Relaxed crystal structures

CaUCoSi6 (P4mm), relaxed in r2SCAN:
{"group": "P4mm", "cell": {"a": 4.022, "c": 9.234}, "sites": [["U", "1a", 0, 0, 0], ["Si", "1b", 0.5, 0.5, 0.0671], ["Si", "2c", 0.5, 0, 0.2466], ["Co", "1a", 0, 0, 0.3504], ["Ca", "1b", 0.5, 0.5, 0.4974], ["Si", "1a", 0, 0, 0.5923], ["Si", "2c", 0.5, 0, 0.757]]}

YUSi (P4/nmm), relaxed in r2SCAN:
{"group": "P4/nmm", "origin": 2, "cell": {"a": 3.985, "c": 8.494}, "sites": [["U", "2a", 0.75, 0.25, 0], ["Si", "2c", 0.25, 0.25, 0.2679], ["Y", "2c", 0.25, 0.25, 0.6379]]}

UScSi (P4/nmm), relaxed in r2SCAN:
{"group": "P4/nmm", "origin": 2, "cell": {"a": 3.809, "c": 8.128}, "sites": [["U", "2a", 0.75, 0.25, 0], ["Si", "2c", 0.25, 0.25, 0.2854], ["Sc", "2c", 0.25, 0.25, 0.636]]}

CaUSi (P4/nmm), relaxed in r2SCAN:
{"group": "P4/nmm", "origin": 2, "cell": {"a": 4.176, "c": 8.426}, "sites": [["U", "2a", 0.75, 0.25, 0], ["Si", "2c", 0.25, 0.25, 0.255], ["Ca", "2c", 0.25, 0.25, 0.6391]]}

ThUSi (P4/nmm), relaxed in r2SCAN:
{"group": "P4/nmm", "origin": 2, "cell": {"a": 4.128, "c": 8.547}, "sites": [["U", "2a", 0.75, 0.25, 0], ["Si", "2c", 0.25, 0.25, 0.2616], ["Th", "2c", 0.25, 0.25, 0.6387]]}

UZrSi (P4/nmm), relaxed in r2SCAN:
{"group": "P4/nmm", "origin": 2, "cell": {"a": 3.784, "c": 8.102}, "sites": [["U", "2a", 0.75, 0.25, 0], ["Si", "2c", 0.25, 0.25, 0.2872], ["Zr", "2c", 0.25, 0.25, 0.6327]]}

ThUSi (P21/m), relaxed in r2SCAN:
{"group": "P2_1/m", "cell": {"a": 4.237, "b": 4.129, "c": 8.44, "beta": 92.3}, "sites": [["Th", "2e", 0.2529, 0.25, 0.1417], ["U", "2e", 0.6941, 0.25, 0.5105], ["Si", "2e", 0.232, 0.25, 0.7596]]}

U2ScTiSi2 (P4/nmm), relaxed in r2SCAN:
{"group": "P4/nmm", "origin": 2, "cell": {"a": 3.742, "c": 15.869}, "sites": [["U", "4f", 0.75, 0.25, 0.2575], ["Si", "2c", 0.25, 0.25, 0.1106], ["Sc", "2c", 0.25, 0.25, 0.9304], ["Si", "2c", 0.25, 0.25, 0.597], ["Ti", "2c", 0.25, 0.25, 0.4338]]}

LuUSi (P4/nmm), relaxed in r2SCAN:
{"group": "P4/nmm", "origin": 2, "cell": {"a": 3.91, "c": 8.284}, "sites": [["U", "2a", 0.75, 0.25, 0], ["Si", "2c", 0.25, 0.25, 0.2774], ["Lu", "2c", 0.25, 0.25, 0.6365]]}
